Relaxed point defects in TiSiAs4K4 (I222)

Each is one defect in a periodic cell, named by the atoms that it adds and removes. Nearby atoms may have rearranged, and its site needn't be the most stable one. Unless it was free, the lattice is the bulk crystal's, which may come from another functional.

Ti in place of one As atom (As19K20Si5Ti6, charge +1, atomic moments summing to 1.6 μB), loosely relaxed in r2SCAN+rVV10:
50
Lattice="-3.5861 6.6311 9.2388 3.5861 6.6311 -9.2388 -10.7582 6.6311 -3.0796" pbc="T T T"
K -4.489 11.297 -10.772
Si -7.232 12.883 -9.418
As -8.029 14.837 -8.321
As -5.741 11.931 -7.839
K 0.616 8.226 -7.729
As -2.485 8.108 -7.642
K -2.434 11.364 -7.621
Ti -7.1 13.371 -6.398
As -8.46 12.061 -4.752
As -2.259 5.332 -4.724
K -4.688 11.329 -4.69
As -5.787 14.616 -4.714
K -9.673 15.249 -4.702
K 1.03 4.607 -4.568
As -4.878 7.987 -4.647
K -1.16 8.681 -4.601
K -8.194 8.598 -4.53
As -1.311 12.02 -4.314
Si -7.142 13.332 -3.223
Ti -3.561 6.622 -3.057
Ti -10.71 19.528 -2.882
Ti -10.584 8.399 -1.669
As -5.895 11.953 -1.708
As -8.4 14.7 -1.723
K -9.665 11.648 -1.649
K -4.676 15.218 -1.618
K -1.107 4.726 -1.526
K -5.965 8.587 -1.515
As -4.831 5.251 -1.435
As -2.253 7.93 -1.412
K -2.531 11.242 -1.444
As -0.991 1.475 -1.157
Ti -7.186 13.314 -0.064
Si -3.54 6.566 0.072
K -8.15 8.603 1.432
K -4.843 11.235 1.502
K -9.652 15.271 1.549
As -2.342 5.126 1.58
As -4.821 7.932 1.556
K -1.048 8.408 1.599
K -11.779 11.347 1.584
As -8.47 11.932 1.551
As -1.516 11.558 1.671
Si -7.215 13.279 3.069
Ti -3.565 6.593 3.209
K -9.567 11.291 4.604
As -12.867 11.826 4.619
As -2.264 7.974 4.816
K -5.947 8.623 4.796
Si -3.436 6.607 6.37

Ti in place of one As atom (As19K20Si5Ti6, charge -1), relaxed in r2SCAN+rVV10:
50
Lattice="-3.5861 6.6311 9.2388 3.5861 6.6311 -9.2388 -10.7582 6.6311 -3.0796" pbc="T T T"
K -4.645 11.226 -10.685
Si -7.212 13.144 -9.541
As -8.305 14.729 -7.916
As -5.871 11.977 -7.779
K 1.028 8.444 -7.676
As -2.263 7.975 -7.647
K -2.482 11.275 -7.64
Si -3.557 6.665 -6.15
Ti -7.162 13.372 -6.215
K -8.008 8.978 -4.909
As -2.291 5.293 -4.661
As -4.765 8.086 -4.672
K -4.63 11.458 -4.678
K -1.014 8.568 -4.607
As -8.6 12.165 -4.579
K -9.576 15.522 -4.624
As -5.81 14.665 -4.539
K 1.047 4.781 -4.434
As -1.192 11.924 -4.319
Si -7.178 13.336 -3.112
Ti -3.566 6.647 -3.048
Ti -9.838 7.531 -2.608
As -5.947 11.882 -1.658
K -6.11 8.516 -1.584
K -9.614 11.227 -1.584
As -8.486 14.613 -1.589
K -1.101 4.744 -1.467
As -4.882 5.264 -1.461
K -2.733 11.141 -1.533
K -4.582 15.161 -1.513
As -2.248 7.921 -1.407
Ti -7.17 13.262 -0.014
Si -3.609 6.589 0.059
Ti -0.424 12.682 0.053
K -8.397 8.554 1.324
As -2.353 5.194 1.544
As -4.977 7.885 1.514
K -9.595 15.284 1.488
K -1.072 8.419 1.575
K -4.829 11.184 1.577
K -11.832 11.399 1.638
As -8.463 11.939 1.625
As -1.63 11.549 1.882
Ti -3.617 6.6 3.155
As -2.302 8.056 4.655
K -5.973 8.601 4.738
K -9.517 11.325 4.651
As -12.64 12.324 4.781
Si -3.43 6.741 6.306
As -4.611 8.145 7.881

Ti in place of one As atom (As19K20Si5Ti6, charge +2, atomic moments summing to 0.7 μB), loosely relaxed in r2SCAN+rVV10:
50
Lattice="-3.5861 6.6311 9.2388 3.5861 6.6311 -9.2388 -10.7582 6.6311 -3.0796" pbc="T T T"
K -4.42 11.201 -10.741
Si -7.117 12.925 -9.45
As -7.996 14.856 -8.357
As -5.772 11.892 -7.854
K 0.44 8.22 -7.712
As -2.612 8.164 -7.646
K -2.432 11.401 -7.6
Ti -7.106 13.387 -6.402
As -8.468 12.093 -4.787
As -2.232 5.348 -4.728
K -4.689 11.297 -4.706
As -5.761 14.583 -4.734
K -9.694 15.303 -4.702
K 1.056 4.634 -4.603
As -4.905 7.944 -4.614
K -1.208 8.67 -4.594
K -8.193 8.686 -4.508
As -1.235 11.978 -4.277
Si -7.149 13.332 -3.236
Ti -3.548 6.6 -3.042
Ti -10.744 19.518 -2.931
Ti -10.87 8.484 -1.677
K -9.639 11.637 -1.658
As -5.929 11.931 -1.722
As -8.43 14.675 -1.743
K -4.669 15.18 -1.641
K -1.078 4.735 -1.549
K -5.878 8.569 -1.484
K -2.617 11.224 -1.485
As -4.792 5.211 -1.41
As -2.245 7.919 -1.398
As -1.024 1.483 -1.161
Ti -7.217 13.304 -0.07
Si -3.488 6.517 0.086
K -8.121 8.581 1.415
K -4.893 11.205 1.504
As -2.28 5.073 1.6
As -4.753 7.896 1.582
K -1.076 8.508 1.602
K -11.72 11.367 1.61
As -1.572 11.726 1.62
As -8.445 11.892 1.558
K -9.677 15.212 1.568
Si -7.229 13.269 3.08
Ti -3.506 6.556 3.23
K -9.51 11.247 4.615
As -12.779 11.917 4.677
As -2.256 8 4.831
K -5.913 8.618 4.782
Si -3.403 6.624 6.373

Ti in place of one K atom (As20K19Si5Ti6, charge +3), relaxed in r2SCAN+rVV10:
50
Lattice="-3.5861 6.6311 9.2388 3.5861 6.6311 -9.2388 -10.7582 6.6311 -3.0796" pbc="T T T"
K -4.763 11.132 -10.754
Si -7.141 13.579 -9.171
As -2.366 7.902 -7.762
As -5.785 12.175 -7.772
K 1.077 8.816 -7.654
K -2.418 11.32 -7.663
As -8.525 14.662 -7.603
Ti -7.256 13.203 -6.099
As -2.307 5.183 -4.799
K 1.029 4.745 -4.702
As -4.85 7.912 -4.732
K -8.089 8.532 -4.72
K -1.179 8.543 -4.682
As -1.15 11.872 -4.551
K -9.74 15.298 -4.604
K -4.603 11.261 -4.546
As -5.997 14.558 -4.451
As -8.591 11.75 -4.393
Ti -3.556 6.528 -3.114
Ti -10.688 6.922 -3.092
Si -7.25 13.235 -3.019
Ti -8.89 11.222 -1.912
As -2.285 7.954 -1.564
K -6.096 8.276 -1.563
As -6.297 11.55 -1.611
As -8.956 14.039 -1.597
K -1.127 4.572 -1.536
As -9.587 8.688 -1.484
K -2.33 11.279 -1.525
K -4.661 15.125 -1.506
As -4.789 5.162 -1.441
Si -3.491 6.596 -0.02
Ti -7.36 13.132 0.058
As -4.813 7.952 1.437
As -2.033 5.421 1.465
K -1.273 8.78 1.495
K -11.883 11.321 1.49
K -4.616 11.303 1.467
K -9.68 15.315 1.548
K -8.138 8.693 1.61
As -8.688 11.89 1.585
As -1.144 12.2 1.633
Si -7.187 13.196 3.034
Ti -3.48 6.66 3.065
K -6.053 8.509 4.562
As -2.288 8.081 4.692
K -9.667 11.271 4.658
As -12.98 12.078 4.663
Si -3.527 6.678 6.153
As -4.983 7.921 7.586

Ti in place of one K atom (As20K19Si5Ti6, charge +2, atomic moments summing to 1 μB), relaxed in r2SCAN+rVV10:
50
Lattice="-3.5861 6.6311 9.2388 3.5861 6.6311 -9.2388 -10.7582 6.6311 -3.0796" pbc="T T T"
K -4.8 11.081 -10.764
Si -7.115 13.532 -9.159
As -5.815 12.082 -7.75
As -2.382 7.983 -7.745
K -2.451 11.344 -7.687
K 1.089 8.701 -7.627
As -8.525 14.621 -7.6
Ti -7.227 13.195 -6.066
As -2.3 5.227 -4.812
As -4.899 7.895 -4.786
K 1.07 4.718 -4.653
K -8.164 8.525 -4.709
K -1.184 8.585 -4.67
K -4.636 11.246 -4.593
K -9.737 15.273 -4.63
As -1.263 11.915 -4.519
As -5.94 14.618 -4.478
As -8.442 11.725 -4.36
Ti -3.598 6.538 -3.137
Ti -10.685 6.886 -3.059
Si -7.176 13.269 -3.063
As -2.323 7.934 -1.559
K -6.115 8.375 -1.599
Ti -8.686 11.295 -1.628
As -6.05 11.711 -1.606
As -8.898 14.063 -1.639
As -4.912 5.22 -1.507
K -2.372 11.304 -1.487
K -4.617 15.186 -1.52
K -1.025 4.657 -1.413
As -9.602 8.604 -1.437
Si -3.61 6.607 -0.036
Ti -7.261 13.183 0.01
As -4.874 8.022 1.417
K -11.867 11.316 1.41
As -2.291 5.33 1.462
K -1.286 8.671 1.496
K -4.591 11.346 1.49
As -8.555 11.768 1.453
K -9.692 15.285 1.508
K -8.166 8.565 1.638
As -1.124 12.124 1.651
Si -7.19 13.207 2.996
Ti -3.605 6.663 3.065
K -6.046 8.584 4.615
K -9.707 11.298 4.562
As -13.01 12.041 4.636
As -2.298 8.029 4.67
Si -3.561 6.672 6.162
As -4.938 7.977 7.621

As in place of one Si atom (As41K40Si9Ti10, charge +1), relaxed in r2SCAN+rVV10:
100
Lattice="7.1721 -13.2621 0 14.3443 0 6.1592 -10.7582 -6.6311 9.2388" pbc="T T T"
Si 3.589 -6.633 0.005
K 4.663 -11.294 1.518
As 4.893 -7.983 1.475
As 2.281 -5.285 1.473
K 6.083 -4.681 1.548
K 2.521 -1.973 1.521
As 8.491 -11.88 1.568
As -1.304 -1.39 1.568
As 7.178 -13.265 3.076
Ti 3.586 -6.632 3.079
Ti 10.76 -6.629 3.083
K 4.658 -15.229 4.633
As 8.478 -14.661 4.586
As 1.304 -14.615 4.555
As 5.873 -11.872 4.584
As 13.042 -11.912 4.55
K 2.44 -11.303 4.626
K 9.689 -11.297 4.637
K 16.811 -11.308 4.615
K -1.108 -8.589 4.614
K 13.241 -8.583 4.621
K 6.096 -8.521 4.609
K 1.078 -4.746 4.608
K 8.283 -4.674 4.61
K 4.736 -1.962 4.626
As 8.473 -1.349 4.551
As 2.294 -7.993 4.684
As 9.459 -7.983 4.689
As -2.285 -5.278 4.685
As 4.88 -5.272 4.684
As 12.064 -5.28 4.692
Ti -0.001 -13.269 6.164
Ti 7.176 -13.265 6.217
Ti 14.343 -13.259 6.159
Si -3.585 -6.63 6.157
Si 3.587 -6.633 6.151
Si 10.76 -6.633 6.161
K -1.06 -17.931 7.644
As -2.285 -7.982 7.628
As 4.892 -7.984 7.622
As 12.052 -7.991 7.633
As -4.886 -5.28 7.627
As 2.283 -5.282 7.621
As 9.461 -5.279 7.629
K 2.467 -15.222 7.706
K 9.693 -15.224 7.747
K -2.473 -11.305 7.696
K 4.652 -11.303 7.743
K 11.883 -11.302 7.701
K -6.041 -8.591 7.697
K 1.094 -8.589 7.691
K 8.286 -8.571 7.706
K 15.441 -8.59 7.707
K -1.107 -4.693 7.704
K 6.08 -4.682 7.697
K 13.257 -4.742 7.706
K 9.611 -1.969 7.689
As -1.305 -14.617 7.776
As 5.871 -14.612 7.78
As 13.045 -14.614 7.769
As 1.301 -11.917 7.768
As 8.474 -11.913 7.781
As 15.651 -11.917 7.767
Si 0.001 -13.264 9.243
Si 14.346 -13.264 9.241
Ti -3.588 -6.633 9.235
Ti 3.586 -6.634 9.221
Ti 10.757 -6.632 9.238
Si 7.172 -13.263 9.267
As 1.298 -14.617 10.717
As 8.475 -14.616 10.721
As -1.293 -11.906 10.713
As 5.868 -11.913 10.721
As 13.047 -11.916 10.714
As 4.89 -18.546 10.843
K 1.156 -17.926 10.768
K 8.266 -17.945 10.75
K -2.491 -15.16 10.788
K 4.681 -15.221 10.811
K 11.874 -15.21 10.792
K 2.474 -11.322 10.79
K 9.673 -11.306 10.807
K -1.114 -8.587 10.759
K 6.09 -8.581 10.754
As -4.888 -7.982 10.846
As 2.289 -7.989 10.834
As 9.458 -7.981 10.846
As 4.888 -5.28 10.832
K 8.29 -4.677 10.759
Ti 7.173 -13.263 12.335
Si -3.585 -6.631 12.315
Si 3.59 -6.634 12.286
As 9.459 -18.548 13.773
K 1.068 -8.598 13.808
As 4.895 -7.982 13.773
K 9.662 -15.205 13.856
As 5.875 -14.617 13.934
As 8.474 -11.912 13.933
K 4.686 -11.323 13.858
Ti 3.592 -6.633 15.333

One Ti vacancy (As40K40Si10Ti9, charge -3, atomic moments summing to 0.5 μB), relaxed in r2SCAN+rVV10:
99
Lattice="7.1721 -13.2621 0 14.3443 0 6.1592 -10.7582 -6.6311 9.2388" pbc="T T T"
K 5.117 -11.629 1.26
K 2.062 -1.676 1.278
As 4.808 -8.11 1.421
As 2.354 -5.219 1.425
K 6.02 -4.657 1.512
As 8.389 -11.742 1.924
As -1.224 -1.557 1.904
Ti 3.584 -6.667 2.999
Ti 10.749 -6.606 3.095
Si 7.159 -0.021 3.1
Si 7.17 -13.289 3.191
K 6.085 -8.801 4.465
K 1.094 -4.55 4.489
As 1.295 -14.663 4.562
As 13.06 -11.915 4.586
K 2.535 -11.31 4.564
K -1.151 -8.657 4.628
K 13.206 -8.584 4.62
As 2.178 -7.938 4.567
As 4.994 -5.41 4.571
K 8.313 -4.653 4.625
K 4.642 -2.028 4.6
As 8.507 -1.36 4.561
As 8.582 -14.542 4.706
As 5.75 -12.074 4.72
As 9.461 -7.987 4.684
As -2.314 -5.362 4.72
As 11.981 -5.207 4.722
K 4.672 -15.293 4.777
K 9.664 -11.321 4.798
Si 3.589 -6.681 6.022
Ti 0.012 -13.311 6.168
Ti 14.359 -13.3 6.172
Si -3.614 -6.715 6.195
Si 10.729 -6.633 6.173
Ti 7.162 -13.321 6.252
As 4.821 -8.122 7.444
As 2.351 -5.25 7.448
K 1.105 -8.599 7.595
As 12.033 -8.027 7.624
K 6.056 -4.728 7.596
K 2.465 -15.291 7.739
K -2.49 -11.382 7.693
K 11.819 -11.388 7.721
K 15.467 -8.661 7.672
K -6.23 -8.621 7.71
K 8.204 -8.585 7.664
As -2.31 -8.062 7.674
As -4.938 -5.362 7.655
As 9.406 -5.34 7.681
K -1.056 -4.821 7.686
K 13.243 -4.748 7.722
K 9.793 -1.982 7.718
K 9.663 -15.21 7.758
As -1.22 -14.709 7.796
As 13.034 -14.659 7.77
As 15.663 -11.971 7.78
As 1.301 -11.926 7.766
K 4.67 -11.429 7.754
K -1.529 -18.24 7.944
As 5.921 -14.757 7.883
As 8.411 -11.898 7.88
Ti 3.595 -6.68 9.068
Si 0.015 -13.274 9.249
Si 14.345 -13.324 9.238
Si 7.161 -13.321 9.314
Ti -3.623 -6.683 9.266
Ti 10.733 -6.7 9.263
K 8.261 -17.941 10.561
K 6.077 -8.672 10.591
As 2.184 -7.917 10.623
As 5.004 -5.431 10.613
As 1.343 -14.565 10.75
As 13.013 -11.998 10.719
As -1.327 -11.928 10.7
As 4.856 -18.572 10.845
K 0.958 -17.962 10.831
K 11.892 -15.409 10.848
K 4.675 -15.265 10.834
K -2.495 -15.195 10.789
As 8.508 -14.639 10.778
As 5.822 -11.987 10.769
K 9.641 -11.373 10.828
K 2.473 -11.184 10.839
K -1.047 -8.585 10.842
K 8.227 -4.74 10.846
As 9.461 -8.078 10.865
As -4.959 -7.976 10.881
Si 3.589 -6.66 12.128
Ti 7.162 -13.309 12.34
As 9.546 -18.415 13.432
As 4.797 -8.156 13.457
K 6.207 -17.991 13.831
K 9.686 -15.233 13.865
As 5.823 -14.64 13.929
As 8.498 -11.968 13.922
K 4.647 -11.353 13.866
K 1.523 -8.325 14.098
Si 7.161 -13.301 15.381

One K vacancy (As40K39Si10Ti10, charge -1), relaxed in r2SCAN+rVV10:
99
Lattice="7.1721 -13.2621 0 14.3443 0 6.1592 -10.7582 -6.6311 9.2388" pbc="T T T"
K 4.73 -11.303 1.538
As 4.742 -8.011 1.492
As 2.22 -5.256 1.47
K 2.482 -1.946 1.534
As 8.405 -11.902 1.595
K 6.125 -4.789 1.562
As -1.334 -1.371 1.611
Si 7.159 -13.284 3.071
Si 14.325 -13.259 3.08
Ti 3.513 -6.621 3.08
K 6.24 -8.56 4.379
As 1.314 -14.611 4.538
As 8.479 -14.622 4.55
As 13.01 -11.921 4.548
K 4.686 -15.21 4.635
As 5.869 -11.931 4.567
K 2.498 -11.296 4.619
K 9.596 -11.27 4.565
K 16.84 -11.296 4.631
K -1.124 -8.587 4.636
K 13.212 -8.584 4.626
K 1.082 -4.671 4.629
K 8.31 -4.695 4.61
K 4.681 -1.969 4.62
As 8.46 -1.348 4.551
As 2.231 -7.968 4.703
As 9.499 -7.997 4.714
As -2.297 -5.273 4.711
As 4.886 -5.297 4.665
As 12.035 -5.286 4.679
Si 3.594 -6.648 6.14
Ti 0.03 -13.257 6.168
Ti 7.185 -13.277 6.166
Ti 14.328 -13.26 6.158
Si -3.603 -6.627 6.175
Si 10.769 -6.634 6.168
Si 17.867 -6.624 6.175
Ti 14.324 -0.027 6.162
As -2.304 -7.983 7.647
As 4.913 -7.995 7.588
As -4.916 -5.284 7.646
As 2.301 -5.291 7.629
As 9.458 -5.279 7.647
K -1.16 -17.916 7.744
K 2.495 -15.213 7.698
K 9.658 -15.222 7.715
K -2.46 -11.334 7.709
K 4.71 -11.314 7.7
K 11.852 -11.303 7.687
K -6.075 -8.602 7.717
K 1.1 -8.601 7.713
K 8.278 -8.585 7.684
K 15.431 -8.596 7.709
As 12.073 -7.971 7.666
K -1.096 -4.699 7.721
K 6.071 -4.686 7.684
K 13.216 -4.681 7.69
K 9.647 -1.949 7.686
As -1.234 -14.628 7.771
As 5.899 -14.633 7.786
As 13.034 -14.613 7.772
As 1.329 -11.914 7.771
As 8.488 -11.922 7.773
As 15.643 -11.914 7.757
Si 14.343 -13.26 9.24
Ti 3.608 -6.653 9.215
Si 0.016 -13.285 9.254
Si 7.198 -13.273 9.259
Ti -3.605 -6.625 9.251
Ti 10.753 -6.626 9.253
As 1.399 -14.566 10.716
As 8.499 -14.626 10.743
As -1.251 -11.884 10.703
As 5.907 -11.916 10.727
As 13.041 -11.916 10.714
K 1.031 -17.876 10.777
K 8.307 -17.935 10.774
K 4.708 -15.208 10.795
K 11.873 -15.219 10.825
K 2.485 -11.316 10.791
K 9.661 -11.319 10.8
K -1.113 -8.572 10.773
K 6.079 -8.591 10.763
As -4.891 -7.999 10.85
As 2.292 -7.993 10.825
As 4.902 -5.302 10.835
K 8.267 -4.672 10.789
As 4.878 -18.539 10.854
As 9.45 -7.983 10.859
Ti -0.018 -13.301 12.287
Ti 7.192 -13.284 12.346
Si 3.589 -6.647 12.307
As 9.46 -18.553 13.772
K 4.653 -11.32 13.838
K 1.095 -8.594 13.834
As 4.886 -7.996 13.784
As 5.82 -14.595 13.92
As 8.476 -11.934 13.963
K 9.84 -15.199 14.115
